Relaxed structures: Fddd TiSi2(010) on P6222 NbSi2(0001)

1 cell of TiSi2(010) on 1 of NbSi2(0001), with [100] along [11-20]; the film is strained by +0.1% and −2.6% in the plane and +0.6% along its normal. The learned potential PET-MAD placed the film on the substrate, for up to three pairs of terminations. DFT then relaxed up to 6 Å on each side of the interface, with the rest of the substrate held and the rest of the film rigid, and the same atoms of each slab alone.

The interface (6 Nb, 24 Si and 6 Ti atoms), relaxed in r2SCAN+rVV10:
36
Lattice="4.7846 0 0 -2.3923 4.1436 0 0 0 38.4" pbc="T T F"
Si -0.061 1.371 7.246
Si 2.446 2.779 7.243
Nb 2.393 0.003 7.306
Si 3.638 0.658 9.427
Nb 1.192 2.074 9.442
Si -1.254 3.492 9.423
Si 1.147 0.657 11.61
Nb -1.196 2.074 11.609
Si 1.248 3.491 11.613
Nb 2.393 0.002 13.802
Si 0.009 1.313 13.802
Si 2.385 2.834 13.803
Si 3.639 0.692 15.977
Nb 1.197 2.072 15.996
Si -1.244 3.453 15.978
Si 1.125 0.56 18.14
Si 1.276 3.583 18.14
Nb -1.19 2.072 18.223
Si 1.205 2.071 19.935
Ti 0.003 4.139 20.363
Si -1.188 2.066 21.056
Si -2.385 4.136 21.662
Ti 1.201 2.065 22.468
Si 0.003 4.136 23.138
Si 3.591 2.062 23.762
Ti -2.387 4.134 24.449
Si 1.198 2.066 25.194
Si 0.003 4.137 25.831
Ti 3.59 2.066 26.537
Si 2.393 4.138 27.235
Si 1.208 2.071 27.837
Ti 0 4.131 28.592
Si 3.588 2.062 29.392
Si -2.325 4.109 29.742
Ti 1.172 2.101 30.616
Si 3.092 0.482 31.227

The strained slab of Fddd TiSi2(010) alone (12 Si and 6 Ti atoms), relaxed in r2SCAN+rVV10:
18
Lattice="4.7846 0 0 -2.3923 4.1436 0 0 0 25.6" pbc="T T F"
Si 0.628 1.629 7.09
Ti 0.036 4.079 7.677
Si 3.526 2.074 8.487
Si -2.36 4.139 8.899
Ti 1.218 2.068 9.713
Si 0.001 4.124 10.43
Si 3.591 2.049 11.064
Ti -2.381 4.13 11.746
Si 1.201 2.061 12.483
Si 0.006 4.132 13.121
Ti 3.594 2.061 13.826
Si 2.396 4.133 14.524
Si 1.211 2.066 15.127
Ti 0.003 4.126 15.882
Si 3.591 2.057 16.682
Si -2.321 4.104 17.031
Ti 1.175 2.095 17.905
Si 3.095 0.477 18.517
